Relaxed structures from a DFT study of these cases, among others:
- gaseous InF(CH3)2
- the reaction In(CH3)* + F* + Al(CH3)3(g) → In(CH3)2* + AlF(CH3)2(g) at a top In atom (originally bonded to 3 O and 3 F) on fluorinated bixbyite In2O3(111), with 3.4 F per nm²
- the reaction In* + 3 F* + 2 Al(CH3)3(g) → In vacancy + InF(CH3)2(g) + 2 AlF(CH3)2(g) at a top In atom (originally bonded to 3 O and 3 F) on fluorinated bixbyite In2O3(111), with 3.4 F per nm²
- a top In atom (originally bonded to 3 O and 3 F) carrying 1 CH3 (the surface has 1 F fewer) on fluorinated bixbyite In2O3(111), with 3.4 F per nm²
- a top In atom (originally bonded to 3 O and 3 F) carrying 2 CH3 (the surface has 2 F fewer) on fluorinated bixbyite In2O3(111), with 3.4 F per nm²
- the reaction In(CH3)* + F* + CH4(g) → In(CH3)2* + HF(g) at a top In atom (originally bonded to 3 O and 3 F) on fluorinated bixbyite In2O3(111), with 3.4 F per nm²
- the reaction In(CH3)2* + F* → In vacancy + InF(CH3)2(g) at a top In atom (originally bonded to 3 O and 3 F) on fluorinated bixbyite In2O3(111), with 3.4 F per nm²
- the reaction In* + 3 F* → In vacancy + InF3(g) at a top In atom (originally bonded to 3 O and 3 F) on fluorinated bixbyite In2O3(111), with 3.4 F per nm²

They can include metastable forms and reference structures, such as a clean host or a free molecule. Learned potentials proposed many of the starting structures, and made any amorphous part.

A slab (2 C, 10 F, 6 H, 48 In and 66 O atoms), relaxed in r2SCAN+rVV10 with the first 43 atoms held:
132
Lattice="14.3236 0 0 -7.1618 12.4046 0 0 0 27.5" pbc="T T F"
F 4.151 0.143 6.001
F 12.12 3.526 6
F 5.206 8.733 6
F -0.077 6.39 6.285
F 1.662 9.144 6.285
F -1.592 9.274 6.285
O 3.451 6.006 6.653
O -3.689 6.41 6.653
O 0.23 12.391 6.653
O 8.844 3.03 6.839
O 5.36 3.228 6.839
O 7.274 6.145 6.839
O 10.521 0.148 6.889
O 2.026 3.216 6.889
O 8.93 9.039 6.889
In -1.907 5.341 7.19
In 3.485 8.084 7.189
In -1.586 11.382 7.19
In 3.672 1.929 7.34
In 7.034 1.99 7.258
In 10.812 2.217 7.339
In 9.079 5.097 7.258
In 5.366 5.315 7.258
In 6.993 8.256 7.339
In -0.003 8.269 7.433
In 1.715 5.209 7.535
In -3.512 8.311 7.535
In 1.789 11.287 7.535
In 0.351 2.24 7.654
In -5.401 10.977 7.653
In 5.042 11.591 7.654
O 1.878 0.639 7.798
O 12.827 1.309 7.797
O 6.772 10.455 7.797
O -0.246 4.362 8.107
O 3.502 10.012 8.106
O -3.265 10.432 8.107
O 5.278 0.785 8.201
O 11.001 4.179 8.202
O 5.2 7.438 8.201
O -1.668 7.31 8.318
O 1.661 7.307 8.317
O -0.001 10.191 8.318
O 7.325 2.262 9.334
O 5.485 4.967 9.346
O 8.727 5.242 9.343
O 10.545 1.85 9.535
O 3.494 2.346 9.543
O 7.456 8.225 9.564
O 1.932 4.875 9.722
O -3.91 8.285 9.736
O 1.949 11.647 9.698
O 0.286 2.022 9.834
O -5.55 11.136 9.833
O 5.226 11.646 9.808
In 2.047 0.87 10.214
In 5.435 1.306 10.2
In 12.538 1.323 10.202
In 10.474 4.026 10.178
In 5.583 7.077 10.21
In 6.851 10.219 10.156
In 0.008 4.119 10.312
In -3.583 10.338 10.304
In 3.546 10.333 10.291
In 7.185 4.154 10.388
In 8.76 1.201 10.468
In 3.844 4.222 10.452
In 1.787 6.919 10.473
In 8.9 7.013 10.537
In -2.051 7.389 10.458
In 0.258 10.492 10.468
O -0.309 6.232 10.827
O 1.849 9.015 10.78
O -1.612 9.499 10.808
O -1.929 3.45 10.884
O 5.115 9.024 10.874
O -3.205 12.345 10.885
O 6.878 0.046 11.133
O 10.831 5.926 11.095
O 3.772 6.425 11.118
O 5.636 3.053 11.397
O 8.9 3.354 11.415
O 7.066 6.089 11.424
O 7.046 10.443 12.233
O 12.487 1.014 12.292
O 1.842 1.065 12.314
O 9.109 0.863 12.471
O 3.398 4.116 12.46
O 3.562 10.66 12.467
O 0.238 3.844 12.58
O -3.909 10.26 12.559
O 9.183 7.526 12.663
O 1.487 6.956 12.83
O 0.353 10.195 12.833
O -1.916 7.6 12.95
In 3.564 0.037 13.036
In 12.526 2.996 13.004
In -0.328 5.983 12.998
In 2.096 9.088 12.963
In 5.326 9.433 13.036
In -1.772 9.691 12.967
In 10.685 6.136 13.209
In 8.552 9.451 13.206
In 7.34 0.001 13.331
In 3.523 6.069 13.319
In 10.858 0.184 13.396
In 1.995 2.912 13.36
In 8.954 2.917 13.494
In 5.289 3.19 13.487
In 7.288 6.305 13.52
O 3.782 8.141 13.741
O -1.776 11.631 13.748
O -1.995 4.974 13.756
O 7.063 2.103 13.923
O 8.965 5.039 13.906
O 5.488 5.256 13.909
H 0.162 1.164 13.986
O 6.889 8.305 14.003
O 3.757 1.888 14.099
O 10.853 2.263 14.115
F 5.208 11.28 14.521
F 2.184 4.75 14.616
F 1.936 11.9 14.624
F -5.641 10.876 14.789
C 0.15 1.336 15.069
H -0.633 2.026 15.393
H 1.12 1.653 15.466
In 6.949 11.744 15.773
H 6.535 9.3 16.661
C 6.591 10.234 17.22
H 5.647 10.416 17.729
H 7.401 10.187 17.945

A slab (2 C, 10 F, 6 H, 48 In and 66 O atoms), relaxed in r2SCAN+rVV10 with the first 43 atoms held:
132
Lattice="14.3236 0 0 -7.1618 12.4046 0 0 0 27.5" pbc="T T F"
F 4.151 0.143 6.001
F 12.12 3.526 6
F 5.206 8.733 6
F -0.077 6.39 6.285
F 1.662 9.144 6.285
F -1.592 9.274 6.285
O 3.451 6.006 6.653
O -3.689 6.41 6.653
O 0.23 12.391 6.653
O 8.844 3.03 6.839
O 5.36 3.228 6.839
O 7.274 6.145 6.839
O 10.521 0.148 6.889
O 2.026 3.216 6.889
O 8.93 9.039 6.889
In -1.907 5.341 7.19
In 3.485 8.084 7.189
In -1.586 11.382 7.19
In 3.672 1.929 7.34
In 7.034 1.99 7.258
In 10.812 2.217 7.339
In 9.079 5.097 7.258
In 5.366 5.315 7.258
In 6.993 8.256 7.339
In -0.003 8.269 7.433
In 1.715 5.209 7.535
In -3.512 8.311 7.535
In 1.789 11.287 7.535
In 0.351 2.24 7.654
In -5.401 10.977 7.653
In 5.042 11.591 7.654
O 1.878 0.639 7.798
O 12.827 1.309 7.797
O 6.772 10.455 7.797
O -0.246 4.362 8.107
O 3.502 10.012 8.106
O -3.265 10.432 8.107
O 5.278 0.785 8.201
O 11.001 4.179 8.202
O 5.2 7.438 8.201
O -1.668 7.31 8.318
O 1.661 7.307 8.317
O -0.001 10.191 8.318
O 7.321 2.234 9.34
O 5.451 4.948 9.354
O 8.736 5.197 9.364
O 3.481 2.354 9.53
O 10.541 1.823 9.563
O 7.452 8.201 9.571
O 1.95 4.897 9.693
O -3.912 8.265 9.723
O 1.968 11.66 9.731
O 0.295 2.045 9.806
O -5.563 11.135 9.817
O 5.236 11.673 9.823
In 12.581 1.376 10.065
In 2.05 0.875 10.233
In 5.371 1.317 10.196
In 10.502 3.985 10.213
In 5.577 7.037 10.205
In 6.87 10.203 10.16
In 0.008 4.162 10.304
In -3.578 10.348 10.283
In 3.572 10.347 10.295
In 7.161 4.124 10.375
In 8.746 1.185 10.54
In 3.801 4.204 10.519
In 1.799 6.93 10.471
In 8.907 6.991 10.55
In -2.061 7.406 10.457
In 0.275 10.487 10.453
O -0.302 6.304 10.765
O 1.887 9.057 10.796
O -1.568 9.52 10.774
O 5.102 9.007 10.852
O -3.224 12.345 10.926
O -1.909 3.341 10.982
O 6.868 0.064 11.083
O 10.84 5.887 11.095
O 3.772 6.402 11.153
O 5.606 3.045 11.413
O 8.877 3.23 11.401
O 7.07 6.057 11.42
F 12.664 0.857 12.159
O 7.042 10.379 12.242
O 1.759 1.068 12.274
O 0.341 4.089 12.405
O -3.892 10.114 12.399
O 3.294 4.042 12.528
O 3.675 10.692 12.567
O 9.03 0.674 12.699
O 9.173 7.475 12.693
O 1.489 7.041 12.788
O -1.92 7.619 12.869
In -1.805 9.69 12.925
O 0.37 10.273 12.911
In -0.317 6.075 12.965
In 2.104 9.103 12.959
In 5.375 9.304 13.003
In -3.844 12.349 13.146
In 7.041 0.087 13.208
In -1.491 3.093 13.181
In 10.697 6.111 13.211
In 8.591 9.454 13.249
In 10.985 0.246 13.318
In 3.473 6.034 13.351
In 1.798 2.841 13.507
In 8.926 2.901 13.479
In 5.133 3.165 13.498
In 7.284 6.256 13.522
O 10.937 2.307 13.736
O 3.785 8.138 13.736
O -1.916 11.6 13.741
O -1.949 5.07 13.812
O 6.996 2.117 13.9
O 8.964 4.98 13.889
O 5.465 5.234 13.887
O 6.93 8.267 14.018
O 3.658 1.83 14.137
F -5.126 11.089 14.448
O -0.04 2.324 14.455
F 2.171 4.933 14.657
F 5.044 12.125 14.886
In 13.569 1.185 16.081
H 11.505 2.979 16.122
H 1.722 0.168 16.542
H 7.703 11.259 16.574
C 11.942 2.348 16.894
C -6.428 12.282 16.893
H 11.173 1.685 17.293
H 12.311 2.976 17.706
H -6.462 12.335 17.981

A slab (2 C, 10 F, 6 H, 48 In and 66 O atoms), relaxed in r2SCAN+rVV10 with the first 43 atoms held:
132
Lattice="14.3236 0 0 -7.1618 12.4046 0 0 0 27.5" pbc="T T F"
F 4.151 0.143 6.001
F 12.12 3.526 6
F 5.206 8.733 6
F -0.077 6.39 6.285
F 1.662 9.144 6.285
F -1.592 9.274 6.285
O 3.451 6.006 6.653
O -3.689 6.41 6.653
O 0.23 12.391 6.653
O 8.844 3.03 6.839
O 5.36 3.228 6.839
O 7.274 6.145 6.839
O 10.521 0.148 6.889
O 2.026 3.216 6.889
O 8.93 9.039 6.889
In -1.907 5.341 7.19
In 3.485 8.084 7.189
In -1.586 11.382 7.19
In 3.672 1.929 7.34
In 7.034 1.99 7.258
In 10.812 2.217 7.339
In 9.079 5.097 7.258
In 5.366 5.315 7.258
In 6.993 8.256 7.339
In -0.003 8.269 7.433
In 1.715 5.209 7.535
In -3.512 8.311 7.535
In 1.789 11.287 7.535
In 0.351 2.24 7.654
In -5.401 10.977 7.653
In 5.042 11.591 7.654
O 1.878 0.639 7.798
O 12.827 1.309 7.797
O 6.772 10.455 7.797
O -0.246 4.362 8.107
O 3.502 10.012 8.106
O -3.265 10.432 8.107
O 5.278 0.785 8.201
O 11.001 4.179 8.202
O 5.2 7.438 8.201
O -1.668 7.31 8.318
O 1.661 7.307 8.317
O -0.001 10.191 8.318
O 7.334 2.222 9.345
O 5.469 4.938 9.329
O 8.716 5.18 9.349
O 3.484 2.348 9.533
O 7.44 8.214 9.548
O 10.547 1.837 9.567
O 1.942 4.882 9.708
O -3.907 8.277 9.711
O 1.964 11.645 9.731
O 0.304 2.052 9.814
O -5.558 11.142 9.829
O 5.253 11.645 9.835
In 12.575 1.355 10.139
In 2.041 0.872 10.208
In 5.39 1.304 10.191
In 10.47 4.041 10.198
In 5.579 7.066 10.206
In 6.895 10.203 10.241
In 0.017 4.148 10.297
In -3.588 10.333 10.304
In 3.576 10.327 10.297
In 7.165 4.104 10.388
In 3.837 4.225 10.439
In 8.774 1.182 10.543
In 1.786 6.927 10.467
In 8.888 6.979 10.468
In -2.067 7.382 10.474
In 0.261 10.481 10.453
O -1.92 3.478 10.844
O -0.285 6.251 10.8
O 1.856 9.035 10.8
O -1.59 9.526 10.803
O 5.137 9.023 10.909
O -3.235 12.352 10.916
O 6.871 0.054 11.093
O 10.823 5.924 11.135
O 3.76 6.442 11.116
O 5.619 3.019 11.408
O 8.901 3.234 11.431
O 6.984 5.999 11.397
O 12.645 1.11 12.231
O 1.761 1.09 12.291
O 7.157 10.321 12.339
O 3.378 4.126 12.438
O 9 7.436 12.479
O -3.906 10.19 12.478
O 3.611 10.669 12.509
O 0.231 3.905 12.564
O 9.067 0.688 12.679
O 1.487 6.978 12.838
O -1.868 7.618 12.825
O 0.362 10.259 12.947
In -1.799 3.117 12.966
In -0.35 6.027 12.98
In 2.095 9.088 12.956
In -1.82 9.682 12.978
In 5.4 9.373 13.078
In -3.783 12.367 13.08
In 7.094 0.074 13.208
In 11.063 0.24 13.204
In 1.97 2.929 13.333
In 3.517 6.076 13.318
In 10.631 6.347 13.328
In 8.701 9.283 13.392
In 8.948 2.931 13.528
In 5.222 3.193 13.484
In 7.278 6.267 13.484
O 3.788 8.155 13.748
O -2.039 5.059 13.752
O -1.893 11.626 13.752
O 7.026 2.111 13.919
O 8.955 5.021 13.903
O 5.456 5.245 13.919
H 0.115 1.358 13.953
O 10.882 2.244 14.029
O 3.701 1.868 14.073
O 6.909 8.241 14.113
F -5.361 11.217 14.533
F 5.23 11.418 14.524
F 2.199 4.755 14.61
F -4.112 8.121 14.619
C 0.104 1.481 15.043
H -0.744 2.069 15.397
H 1.036 1.88 15.458
In 7.127 11.825 15.597
H 6.836 9.279 16.283
C 7.042 10.155 16.901
H 8.003 10.037 17.398
H 6.253 10.287 17.639

A slab (2 C, 10 F, 6 H, 48 In and 66 O atoms), relaxed in r2SCAN+rVV10 with the first 43 atoms held:
132
Lattice="14.3236 0 0 -7.1618 12.4046 0 0 0 27.5" pbc="T T F"
F 4.151 0.143 6.001
F 12.12 3.526 6
F 5.206 8.733 6
F -0.077 6.39 6.285
F 1.662 9.144 6.285
F -1.592 9.274 6.285
O 3.451 6.006 6.653
O -3.689 6.41 6.653
O 0.23 12.391 6.653
O 8.844 3.03 6.839
O 5.36 3.228 6.839
O 7.274 6.145 6.839
O 10.521 0.148 6.889
O 2.026 3.216 6.889
O 8.93 9.039 6.889
In -1.907 5.341 7.19
In 3.485 8.084 7.189
In -1.586 11.382 7.19
In 3.672 1.929 7.34
In 7.034 1.99 7.258
In 10.812 2.217 7.339
In 9.079 5.097 7.258
In 5.366 5.315 7.258
In 6.993 8.256 7.339
In -0.003 8.269 7.433
In 1.715 5.209 7.535
In -3.512 8.311 7.535
In 1.789 11.287 7.535
In 0.351 2.24 7.654
In -5.401 10.977 7.653
In 5.042 11.591 7.654
O 1.878 0.639 7.798
O 12.827 1.309 7.797
O 6.772 10.455 7.797
O -0.246 4.362 8.107
O 3.502 10.012 8.106
O -3.265 10.432 8.107
O 5.278 0.785 8.201
O 11.001 4.179 8.202
O 5.2 7.438 8.201
O -1.668 7.31 8.318
O 1.661 7.307 8.317
O -0.001 10.191 8.318
O 7.3 2.246 9.367
O 5.447 4.958 9.364
O 8.728 5.211 9.362
O 10.531 1.841 9.557
O 3.473 2.361 9.565
O 7.469 8.2 9.555
O 1.949 4.886 9.719
O -3.905 8.266 9.718
O 1.951 11.652 9.715
O 0.288 2.029 9.819
O -5.544 11.112 9.8
O 5.235 11.652 9.812
In 2.041 0.834 10.173
In 5.378 1.321 10.205
In 12.546 1.34 10.211
In 10.484 3.999 10.196
In 5.619 7.082 10.198
In 6.865 10.204 10.156
In -0.011 4.142 10.279
In -3.564 10.335 10.282
In 3.566 10.326 10.29
In 7.156 4.141 10.387
In 1.784 6.921 10.45
In -2.057 7.399 10.449
In 8.767 1.189 10.544
In 0.276 10.49 10.452
In 3.798 4.218 10.552
In 8.916 7.002 10.554
O -0.286 6.296 10.786
O 1.84 9.001 10.787
O -1.559 9.496 10.784
O -1.921 3.448 10.921
O 5.127 9.017 10.899
O -3.22 12.339 10.912
O 6.867 0.066 11.098
O 10.837 5.91 11.092
O 3.788 6.414 11.091
O 5.526 3.095 11.429
O 8.875 3.281 11.427
O 7.072 6.07 11.433
O 1.724 0.922 12.233
O 7.126 10.402 12.201
O 12.46 1.061 12.289
O 0.335 3.997 12.41
O -3.854 10.102 12.409
O 3.503 10.672 12.421
O 9.06 0.782 12.658
O 3.234 4.209 12.71
O 9.199 7.485 12.701
In -0.321 6.03 12.938
O 1.541 6.959 12.913
O -1.896 7.588 12.913
In -1.771 9.674 12.938
O 0.368 10.26 12.903
In 2.105 9.102 12.951
In -1.587 2.976 13.112
In 5.398 9.531 13.1
In -3.799 12.28 13.12
In 7.119 0.073 13.224
In 10.714 6.088 13.206
In 3.7 6.223 13.21
In 1.809 2.697 13.266
In 8.607 9.47 13.267
In 10.973 0.133 13.402
In 8.908 2.898 13.505
In 5.151 3.191 13.52
In 7.346 6.325 13.525
O 3.832 8.22 13.745
O -1.869 11.601 13.743
O -1.936 4.977 13.764
O 6.963 2.124 13.895
O 8.979 4.997 13.914
O 5.515 5.27 13.898
O 3.635 1.832 14.022
O 6.942 8.312 14.019
O 10.876 2.366 14.154
F 5.178 11.206 14.406
F 0.066 2.463 14.481
F -5.062 11.087 14.481
F 9.917 0.021 15.257
H 12.975 0.437 16.197
In 10.686 1.828 16.269
H 8 2.297 16.273
H 8.861 3.844 16.459
C 8.835 2.797 16.769
C 12.62 1.194 16.897
H -1.011 2.033 16.89
H 8.663 2.76 17.845
H 12.568 0.77 17.9

A slab (2 C, 10 F, 6 H, 48 In and 66 O atoms), relaxed in r2SCAN+rVV10 with the first 43 atoms held:
132
Lattice="14.3236 0 0 -7.1618 12.4046 0 0 0 27.5" pbc="T T F"
F 4.151 0.143 6.001
F 12.12 3.526 6
F 5.206 8.733 6
F -0.077 6.39 6.285
F 1.662 9.144 6.285
F -1.592 9.274 6.285
O 3.451 6.006 6.653
O -3.689 6.41 6.653
O 0.23 12.391 6.653
O 8.844 3.03 6.839
O 5.36 3.228 6.839
O 7.274 6.145 6.839
O 10.521 0.148 6.889
O 2.026 3.216 6.889
O 8.93 9.039 6.889
In -1.907 5.341 7.19
In 3.485 8.084 7.189
In -1.586 11.382 7.19
In 3.672 1.929 7.34
In 7.034 1.99 7.258
In 10.812 2.217 7.339
In 9.079 5.097 7.258
In 5.366 5.315 7.258
In 6.993 8.256 7.339
In -0.003 8.269 7.433
In 1.715 5.209 7.535
In -3.512 8.311 7.535
In 1.789 11.287 7.535
In 0.351 2.24 7.654
In -5.401 10.977 7.653
In 5.042 11.591 7.654
O 1.878 0.639 7.798
O 12.827 1.309 7.797
O 6.772 10.455 7.797
O -0.246 4.362 8.107
O 3.502 10.012 8.106
O -3.265 10.432 8.107
O 5.278 0.785 8.201
O 11.001 4.179 8.202
O 5.2 7.438 8.201
O -1.668 7.31 8.318
O 1.661 7.307 8.317
O -0.001 10.191 8.318
O 7.295 2.244 9.364
O 5.453 4.953 9.36
O 8.736 5.208 9.37
O 10.535 1.838 9.566
O 3.476 2.363 9.567
O 7.468 8.209 9.562
O 1.962 4.888 9.713
O -3.904 8.258 9.719
O 1.946 11.658 9.716
O 0.306 2.043 9.806
O -5.55 11.114 9.809
O 5.233 11.649 9.802
In 2.044 0.837 10.178
In 5.371 1.327 10.201
In 12.568 1.351 10.155
In 10.484 4.012 10.212
In 5.626 7.085 10.198
In 6.86 10.21 10.178
In 0 4.149 10.267
In -3.57 10.331 10.286
In 3.568 10.324 10.277
In 7.159 4.136 10.392
In 1.794 6.926 10.447
In 0.267 10.495 10.447
In -2.065 7.389 10.464
In 8.761 1.186 10.551
In 3.806 4.223 10.554
In 8.912 7.001 10.562
O -0.28 6.288 10.759
O 1.841 9.015 10.775
O -1.568 9.512 10.776
O -1.914 3.455 10.91
O 5.126 9.019 10.912
O -3.222 12.339 10.916
O 6.865 0.078 11.095
O 3.799 6.42 11.086
O 10.825 5.908 11.158
O 5.526 3.095 11.435
O 8.873 3.234 11.42
O 7.059 6.058 11.431
O 1.729 0.947 12.238
O 12.653 1.015 12.213
O 7.09 10.447 12.235
O 0.337 4.009 12.401
O -3.866 10.098 12.418
O 3.516 10.708 12.4
O 9.045 0.71 12.72
O 3.237 4.225 12.712
O 9.134 7.523 12.672
O -1.851 7.573 12.825
In -0.297 6.038 12.908
O 1.562 6.968 12.853
In 2.097 9.12 12.929
In -1.781 9.661 12.934
O 0.354 10.258 12.909
In -1.56 2.944 13.064
In 5.368 9.567 13.122
In -3.807 12.285 13.122
In 7.067 0.091 13.214
In 3.703 6.247 13.204
In 11.06 0.228 13.257
In 1.825 2.718 13.274
In 10.672 6.2 13.294
In 8.579 9.487 13.283
In 8.959 2.892 13.511
In 5.168 3.209 13.528
In 7.335 6.339 13.524
O -1.914 4.95 13.806
O 3.807 8.252 13.755
O -1.887 11.588 13.752
O 6.984 2.137 13.904
O 8.951 4.985 13.872
O 5.502 5.292 13.911
O 3.652 1.842 14.02
O 10.92 2.267 13.988
O 6.901 8.332 14.024
F 0.083 2.556 14.518
F -5.094 11.122 14.473
F 4.96 11.27 14.484
F -3.32 6.829 15.298
H -0.195 7.338 15.451
H 0.734 5.811 15.571
In -1.929 5.3 15.984
C -0.076 6.404 16.01
H 11.284 2.929 16.572
H 10.065 4.224 16.61
C 11.067 3.934 16.928
H 0.238 6.666 17.02
H 11.139 3.977 18.013

A slab (2 C, 10 F, 6 H, 48 In and 66 O atoms), relaxed in r2SCAN+rVV10 with the first 43 atoms held:
132
Lattice="14.3236 0 0 -7.1618 12.4046 0 0 0 27.5" pbc="T T F"
F 4.151 0.143 6.001
F 12.12 3.526 6
F 5.206 8.733 6
F -0.077 6.39 6.285
F 1.662 9.144 6.285
F -1.592 9.274 6.285
O 3.451 6.006 6.653
O -3.689 6.41 6.653
O 0.23 12.391 6.653
O 8.844 3.03 6.839
O 5.36 3.228 6.839
O 7.274 6.145 6.839
O 10.521 0.148 6.889
O 2.026 3.216 6.889
O 8.93 9.039 6.889
In -1.907 5.341 7.19
In 3.485 8.084 7.189
In -1.586 11.382 7.19
In 3.672 1.929 7.34
In 7.034 1.99 7.258
In 10.812 2.217 7.339
In 9.079 5.097 7.258
In 5.366 5.315 7.258
In 6.993 8.256 7.339
In -0.003 8.269 7.433
In 1.715 5.209 7.535
In -3.512 8.311 7.535
In 1.789 11.287 7.535
In 0.351 2.24 7.654
In -5.401 10.977 7.653
In 5.042 11.591 7.654
O 1.878 0.639 7.798
O 12.827 1.309 7.797
O 6.772 10.455 7.797
O -0.246 4.362 8.107
O 3.502 10.012 8.106
O -3.265 10.432 8.107
O 5.278 0.785 8.201
O 11.001 4.179 8.202
O 5.2 7.438 8.201
O -1.668 7.31 8.318
O 1.661 7.307 8.317
O -0.001 10.191 8.318
O 7.303 2.248 9.362
O 5.452 4.96 9.366
O 8.718 5.194 9.357
O 10.533 1.826 9.564
O 3.48 2.372 9.562
O 7.468 8.21 9.57
O 1.962 4.887 9.712
O -3.904 8.27 9.723
O 1.935 11.646 9.721
O 0.31 2.04 9.805
O -5.549 11.111 9.808
O 5.229 11.651 9.807
In 2.044 0.839 10.152
In 5.389 1.344 10.189
In 12.572 1.353 10.175
In 10.484 3.984 10.199
In 5.625 7.086 10.2
In 6.857 10.218 10.172
In -0.006 4.148 10.273
In -3.559 10.331 10.291
In 3.556 10.323 10.282
In 7.161 4.136 10.395
In 1.786 6.925 10.448
In 8.922 6.986 10.538
In -2.052 7.406 10.471
In 0.242 10.489 10.466
In 8.764 1.179 10.553
In 3.804 4.228 10.554
O -0.268 6.286 10.753
O 1.827 9.012 10.794
O -1.59 9.529 10.837
O -1.914 3.445 10.91
O 5.126 9.024 10.909
O -3.211 12.353 10.865
O 6.87 0.086 11.09
O 10.812 5.892 11.074
O 3.793 6.429 11.093
O 5.529 3.098 11.437
O 8.874 3.238 11.432
O 7.076 6.063 11.433
O 1.748 0.934 12.228
O 12.654 1.033 12.234
O 7.09 10.454 12.239
O 0.349 3.994 12.4
O -3.912 10.183 12.435
O 3.511 10.702 12.41
O 9.056 0.705 12.711
O 3.25 4.223 12.713
O 9.199 7.48 12.686
O -1.902 7.531 12.752
In -0.32 6.021 12.913
O 1.541 6.961 12.902
In 2.074 9.117 12.949
O 0.332 10.253 12.948
In -3.738 12.342 13.02
In -1.57 2.966 13.12
In -1.826 9.632 13.07
In 5.359 9.56 13.11
In 7.088 0.089 13.206
In 10.737 6.091 13.195
In 3.697 6.245 13.21
In 8.58 9.437 13.214
In 11.071 0.223 13.267
In 1.824 2.717 13.265
In 8.975 2.883 13.524
In 5.18 3.213 13.529
In 7.36 6.315 13.523
O -1.888 11.663 13.716
O -1.922 4.968 13.759
O 3.802 8.249 13.757
O 6.999 2.149 13.907
O 9 4.994 13.901
O 5.516 5.294 13.91
O 3.653 1.851 14.023
O 10.911 2.243 14.019
O 6.908 8.312 13.987
F 0.106 2.456 14.483
F 4.981 11.249 14.485
F -5.048 10.882 14.7
F -2.512 9.126 15.033
H 9.668 7.456 16.004
H 8.193 8.435 16.212
H -2.527 12.261 16.227
In -3.925 10.016 16.386
C 9.202 8.254 16.588
C -2.953 11.763 17.098
H 3.493 0.021 17.583
H 9.14 7.925 17.624
H -2.162 11.509 17.802

A molecule (4 C, 2 F, 12 H and 2 In atoms), relaxed in r2SCAN+rVV10:
20
pbc="F F F"
In 0.18 0.455 -1.608
F -0.32 1.268 0.322
C 2.213 1.056 -1.835
H 2.612 1.241 -0.838
H 2.788 0.261 -2.307
H 2.306 1.962 -2.432
C -1.747 0.129 -2.465
H -2.485 0.276 -1.677
H -1.959 0.81 -3.287
H -1.813 -0.896 -2.826
In -0.17 -0.449 1.612
F 0.365 -1.254 -0.311
C 1.738 -0.154 2.521
H 1.929 0.917 2.585
H 1.805 -0.59 3.515
H 2.49 -0.609 1.876
C -2.215 -1.035 1.782
H -2.836 -0.14 1.799
H -2.466 -1.623 0.899
H -2.414 -1.624 2.675
